Relaxed crystal structures

EuCu4P3 (P4/mmm), relaxed in r2SCAN:
{"group": "P4/mmm", "cell": {"a": 4.011, "c": 7.425}, "sites": [["Eu", "1a", 0, 0, 0], ["Cu", "4i", 0, 0.5, 0.3254], ["P", "1b", 0, 0, 0.5], ["P", "2h", 0.5, 0.5, 0.1528]]}

Zr4AsP3 (P-3m1), relaxed in r2SCAN:
{"group": "P-3m1", "cell": {"a": 3.742, "c": 12.671}, "sites": [["As", "1a", 0, 0, 0], ["P", "1b", 0, 0, 0.5], ["P", "2d", "1/3", "2/3", 0.7466], ["Zr", "2d", "1/3", "2/3", 0.1238], ["Zr", "2d", "1/3", "2/3", 0.3865]]}

Re4AsP3 (R3), relaxed in r2SCAN:
{"group": "R3", "cell": {"a": 6.852, "c": 8.612}, "sites": [["Re", "3a", 0, 0, 0.137], ["Re", "9b", 0.2998, 0.3959, 0.3281], ["As", "3a", 0, 0, 0.8582], ["P", "9b", 0.9294, 0.2136, 0.4261]]}

ReP (P213), relaxed in r2SCAN:
{"group": "P2_13", "cell": {"a": 4.842}, "sites": [["Re", "4a", 0.1015, 0.1015, 0.1015], ["P", "4a", 0.8223, 0.8223, 0.8223]]}

Co4AsP3 (Pm), relaxed in r2SCAN:
{"group": "Pm", "cell": {"a": 5.063, "b": 3.306, "c": 5.638, "beta": 89.89}, "sites": [["Co", "1a", -0.004, 0, 0.194], ["Co", "1b", 0.5118, 0.5, 0.7035], ["Co", "1b", -0.0026, 0.5, 0.8076], ["Co", "1a", 0.5036, 0, 0.2811], ["As", "1a", 0.1946, 0, 0.5795], ["P", "1b", 0.3047, 0.5, 0.0767], ["P", "1b", 0.7995, 0.5, 0.4093], ["P", "1a", 0.696, 0, 0.9148]]}

Ni4SiP3 (Pm), no spin, relaxed in r2SCAN:
{"group": "Pm", "cell": {"a": 4.885, "b": 3.41, "c": 5.88, "beta": 89.99}, "sites": [["Ni", "1a", 0, 0, 0.198], ["Ni", "1b", 0.4897, 0.5, 0.7058], ["Ni", "1b", -0.0122, 0.5, 0.7565], ["Ni", "1a", 0.5015, 0, 0.243], ["Si", "1a", 0.2082, 0, 0.5571], ["P", "1b", 0.2722, 0.5, 0.0591], ["P", "1b", 0.7782, 0.5, 0.398], ["P", "1a", 0.7168, 0, 0.8889]]}

ThCo4P3 (P4/mmm), relaxed in PBE:
{"group": "P4/mmm", "cell": {"a": 3.694, "c": 8.145}, "sites": [["Th", "1a", 0, 0, 0], ["Co", "4i", 0, 0.5, 0.3412], ["P", "1b", 0, 0, 0.5], ["P", "2h", 0.5, 0.5, 0.1953]]}

YCo4P3 (P4/mmm), relaxed in PBE:
{"group": "P4/mmm", "cell": {"a": 3.741, "c": 7.36}, "sites": [["Y", "1a", 0, 0, 0], ["Co", "4i", 0, 0.5, 0.3251], ["P", "1b", 0, 0, 0.5], ["P", "2h", 0.5, 0.5, 0.1661]]}

CaCo4P3 (P4/mmm), relaxed in r2SCAN:
{"group": "P4/mmm", "cell": {"a": 3.694, "c": 7.523}, "sites": [["Ca", "1a", 0, 0, 0], ["Co", "4i", 0, 0.5, 0.3291], ["P", "1b", 0, 0, 0.5], ["P", "2h", 0.5, 0.5, 0.1774]]}

LuCo4P3 (P4/mmm), relaxed in PBE:
{"group": "P4/mmm", "cell": {"a": 3.721, "c": 7.275}, "sites": [["Lu", "1a", 0, 0, 0], ["Co", "4i", 0, 0.5, 0.322], ["P", "1b", 0, 0, 0.5], ["P", "2h", 0.5, 0.5, 0.1609]]}

LuCo4P3 (P4/mmm), relaxed in r2SCAN:
{"group": "P4/mmm", "cell": {"a": 3.687, "c": 7.23}, "sites": [["Lu", "1a", 0, 0, 0], ["Co", "4i", 0, 0.5, 0.3222], ["P", "1b", 0, 0, 0.5], ["P", "2h", 0.5, 0.5, 0.1615]]}
